Relaxed crystal structures

CsCu2Cl3 (Cmcm), relaxed in HSEsol:
{"group": "Cmcm", "cell": {"a": 9.561, "b": 12.239, "c": 5.317}, "sites": [["Cs", "4c", 0, 0.1957, 0.25], ["Cu", "8e", 0.3328, 0, 0], ["Cl", "4c", 0, 0.6036, 0.25], ["Cl", "8g", 0.2174, 0.8803, 0.25]]}

CsCu2I3 (Cmcm), relaxed in HSEsol:
{"group": "Cmcm", "cell": {"a": 11.061, "b": 13.617, "c": 5.611}, "sites": [["Cs", "4c", 0, 0.1902, 0.25], ["Cu", "8e", 0.3431, 0, 0], ["I", "4c", 0, 0.6092, 0.25], ["I", "8g", 0.2197, 0.8765, 0.25]]}

Cs2ZrO3 (Cmcm), relaxed in HSEsol:
{"group": "Cmcm", "cell": {"a": 11.199, "b": 7.609, "c": 5.892}, "sites": [["Cs", "8g", 0.163, 0.6445, 0.25], ["Zr", "4c", 0, 0.084, 0.25], ["O", "8e", 0.118, 0, 0], ["O", "4c", 0, 0.3337, 0.25]]}

Cs2TaO2N (Cmcm), relaxed in HSEsol:
{"group": "Cmcm", "cell": {"a": 11.209, "b": 7.763, "c": 5.68}, "sites": [["Cs", "8g", 0.1602, 0.6498, 0.25], ["Ta", "4c", 0, 0.0799, 0.25], ["O", "8e", 0.1145, 0, 0], ["N", "4c", 0, 0.3111, 0.25]]}

LiTl2F3 (Cmcm), relaxed in HSEsol:
{"group": "Cmcm", "cell": {"a": 9.755, "b": 7.061, "c": 5.626}, "sites": [["Tl", "8g", 0.166, 0.6533, 0.25], ["Li", "4c", 0, 0.0808, 0.25], ["F", "8e", 0.1368, 0, 0], ["F", "4c", 0, 0.3452, 0.25]]}

Rb2TaO2N (Cmcm), relaxed in HSEsol:
{"group": "Cmcm", "cell": {"a": 10.593, "b": 7.466, "c": 5.633}, "sites": [["Rb", "8g", 0.1594, 0.6452, 0.25], ["Ta", "4c", 0, 0.0837, 0.25], ["O", "8e", 0.1219, 0, 0], ["N", "4c", 0, 0.3233, 0.25]]}

Cs2LuO2F (Cmcm), relaxed in HSEsol:
{"group": "Cmcm", "cell": {"a": 11.277, "b": 7.525, "c": 6.189}, "sites": [["Cs", "8g", 0.1735, 0.651, 0.25], ["Lu", "4c", 0, 0.0752, 0.25], ["O", "8e", 0.1243, 0, 0], ["F", "4c", 0, 0.3569, 0.25]]}

CsTl2F3 (Cmcm), relaxed in HSEsol:
{"group": "Cmcm", "cell": {"a": 10.866, "b": 8.871, "c": 6.493}, "sites": [["Tl", "8g", 0.1603, 0.6216, 0.25], ["Cs", "4c", 0, 0.1191, 0.25], ["F", "8e", 0.2068, 0, 0], ["F", "4c", 0, 0.428, 0.25]]}

Tl3BrF2 (Cmcm), relaxed in PBEsol:
{"group": "Cmcm", "cell": {"a": 9.636, "b": 11.545, "c": 6.048}, "sites": [["Br", "4c", 0, 0.1173, 0.25], ["F", "8e", 0.3435, 0, 0], ["Tl", "4c", 0, 0.6192, 0.25], ["Tl", "8g", 0.1873, 0.8898, 0.25]]}

Tl3BrF2 (Cmcm), relaxed in HSEsol:
{"group": "Cmcm", "cell": {"a": 9.547, "b": 12.04, "c": 5.982}, "sites": [["Br", "4c", 0, 0.1084, 0.25], ["F", "8e", 0.3448, 0, 0], ["Tl", "4c", 0, 0.6158, 0.25], ["Tl", "8g", 0.19, 0.8911, 0.25]]}

Tl3BrF2 (P21/m), relaxed in HSEsol:
{"group": "P2_1/m", "cell": {"a": 7.013, "b": 6.112, "c": 7.692, "beta": 103.76}, "sites": [["Tl", "2e", 0.1034, 0.25, 0.2445], ["Tl", "2e", 0.6079, 0.25, 0.9381], ["Tl", "2e", 0.68, 0.25, 0.4479], ["Br", "2e", 0.1319, 0.25, 0.8503], ["F", "4f", 0.3986, -0.0013, 0.3069]]}

Tl3BrF2 (P4mm), relaxed in HSEsol:
{"group": "P4mm", "cell": {"a": 4.134, "c": 9.323}, "sites": [["F", "2c", 0.5, 0, 0], ["Tl", "1a", 0, 0, 0.1589], ["Br", "1b", 0.5, 0.5, 0.4245], ["Tl", "1a", 0, 0, 0.5583], ["Tl", "1b", 0.5, 0.5, 0.8576]]}
